Relaxed structures from a DFT study of C on N's site next to C on N's site in Si2N2O (Cmc21)

They can include metastable forms, forms that only their symmetry keeps from distorting, and reference structures, such as a clean host or a free molecule. Many lattices were held, and may come from another functional. Learned potentials proposed many of the starting structures, and made any amorphous part.

A supercell with the defect (2 C, 62 N, 32 O and 64 Si atoms, charge +1, net moment 1 μB), relaxed in HSE06:
160
Lattice="4.4423 8.2515 -9.7118 -4.4423 -8.2515 -9.7118 -13.327 -2.7505 0" pbc="T T T"
N -1.96 -0.668 -18.673
Si -7.295 -0.837 -16.987
Si -1.593 -0.815 -17.002
Si -11.762 -3.566 -16.879
Si -10.438 -0.849 -16.884
O -13.334 -3.913 -16.804
O -8.867 -1.186 -16.72
N -6.37 -2.073 -16.237
N -2.502 -2.058 -16.247
N -6.949 0.677 -16.245
N -1.93 0.694 -16.241
N -11.379 -2.073 -16.146
Si -7.305 -4.669 -14.567
Si -6.01 -1.923 -14.562
Si -2.874 -1.912 -14.575
Si -7.316 0.822 -14.572
Si -1.577 0.834 -14.56
Si -10.447 -4.678 -14.524
Si -11.762 -1.919 -14.482
Si -10.458 0.837 -14.531
O -8.877 -4.346 -14.31
O -4.442 -1.587 -14.317
O -8.883 1.152 -14.311
O -0.008 1.153 -14.282
N -10.828 -6.19 -13.799
N -11.383 -3.441 -13.774
N -6.381 -3.431 -13.81
N -2.501 -3.424 -13.835
N -10.826 -0.672 -13.775
N -6.942 -0.684 -13.812
N -1.945 -0.679 -13.814
N -6.381 2.064 -13.834
N -2.506 2.072 -13.813
Si -7.325 -6.32 -12.151
Si -2.875 -3.567 -12.167
Si -6.011 1.909 -12.171
Si -10.463 -6.338 -12.129
Si -11.763 -3.59 -12.106
Si -6.011 -3.582 -12.138
Si -10.449 -0.829 -12.107
Si -7.309 -0.833 -12.139
Si -1.577 -0.829 -12.14
Si -2.866 1.92 -12.14
Si -1.567 4.671 -12.144
Si 1.573 4.672 -12.129
O -8.891 -6.638 -11.893
O -13.337 -3.903 -11.878
O -4.437 -3.913 -11.902
O -8.877 -1.149 -11.873
O -4.443 1.611 -11.888
O 0.002 4.353 -11.89
N -11.368 -7.592 -11.382
N -15.242 -7.546 -11.431
N -10.848 -4.838 -11.367
N -6.938 -4.821 -11.382
N -11.379 -2.075 -11.37
N -6.378 -2.069 -11.385
N -2.502 -2.073 -11.388
N -10.829 0.684 -11.372
N -6.936 0.686 -11.39
N -1.953 0.675 -11.382
N -6.374 3.437 -11.427
N -2.479 3.424 -11.385
N 1.949 6.18 -11.381
Si -16.366 -10.128 -9.873
Si -14.84 -7.369 -9.772
Si -5.928 3.534 -9.781
Si -11.711 -7.431 -9.711
Si -6.118 -7.406 -9.725
Si -10.46 -4.672 -9.704
Si -7.335 -4.655 -9.715
Si -11.757 -1.924 -9.702
Si -6.013 -1.925 -9.712
Si -2.872 -1.93 -9.715
Si -10.461 0.832 -9.704
Si -7.323 0.825 -9.722
Si -1.569 0.815 -9.712
Si -2.815 3.571 -9.712
Si -1.568 6.325 -9.714
Si 1.567 6.33 -9.715
O -13.284 -7.077 -9.489
O -4.548 -6.996 -9.528
O -8.898 -4.301 -9.483
O -4.439 -1.62 -9.458
O -0.003 1.148 -9.466
O -8.886 1.157 -9.464
O -4.4 3.911 -9.473
O -0.001 6.666 -9.477
C -15.274 -8.996 -8.953
N -11.386 -8.945 -8.952
N -10.792 -6.194 -8.954
N -7.015 -6.174 -8.953
N -2.478 -3.453 -8.959
N -11.397 -3.439 -8.957
N -6.394 -3.43 -8.956
N -10.829 -0.679 -8.958
N -6.923 -0.667 -8.958
N -1.945 -0.695 -8.956
N -6.414 2.102 -8.962
N -2.485 2.063 -8.955
N -1.918 4.816 -8.951
N 1.945 4.829 -8.956
C -6.919 4.878 -8.972
Si -10.452 -6.335 -7.277
Si -7.327 -6.32 -7.268
Si -11.76 -3.579 -7.287
Si -6.01 -3.577 -7.286
Si -2.859 -3.587 -7.276
Si -10.448 -0.826 -7.29
Si -7.304 -0.826 -7.285
Si -1.575 -0.832 -7.281
Si -6.024 1.935 -7.273
Si -2.868 1.924 -7.285
Si -1.557 4.669 -7.276
Si 1.577 4.677 -7.286
O -4.434 -3.911 -7.062
O -8.876 -1.15 -7.05
O -4.45 1.621 -7.074
O -8.888 -6.661 -6.988
O -13.331 -3.896 -7.03
O 0.011 4.342 -7.029
N -15.273 -7.575 -6.493
N -10.83 -4.822 -6.543
N -6.936 -4.814 -6.526
N -11.379 -2.066 -6.545
N -6.376 -2.066 -6.532
N -2.493 -2.079 -6.527
N -10.811 0.692 -6.547
N -6.939 0.688 -6.529
N -1.961 0.675 -6.528
N -6.391 3.43 -6.485
N -2.495 3.433 -6.529
Si -10.452 -4.676 -4.878
Si -7.313 -4.667 -4.855
Si -11.757 -1.915 -4.88
Si -6.013 -1.921 -4.857
Si -2.87 -1.921 -4.854
Si -10.449 0.844 -4.878
Si -7.311 0.828 -4.852
Si -1.573 0.829 -4.859
O -8.886 -4.343 -4.616
O -4.441 -1.595 -4.613
O -8.88 1.167 -4.614
O 0 1.157 -4.624
N -11.393 -3.439 -4.14
N -6.385 -3.43 -4.102
N -2.499 -3.423 -4.087
N -10.817 -0.673 -4.142
N -6.948 -0.685 -4.103
N -1.937 -0.683 -4.104
N -2.497 2.071 -4.106
Si -11.766 -3.585 -2.482
Si -10.451 -0.807 -2.479
Si -7.316 -0.841 -2.43
Si -1.583 -0.83 -2.431
O -13.329 -3.895 -2.165
O -8.896 -1.163 -2.182
N -11.445 -2.035 -1.781
N -6.397 -2.081 -1.67
N -1.989 0.671 -1.684
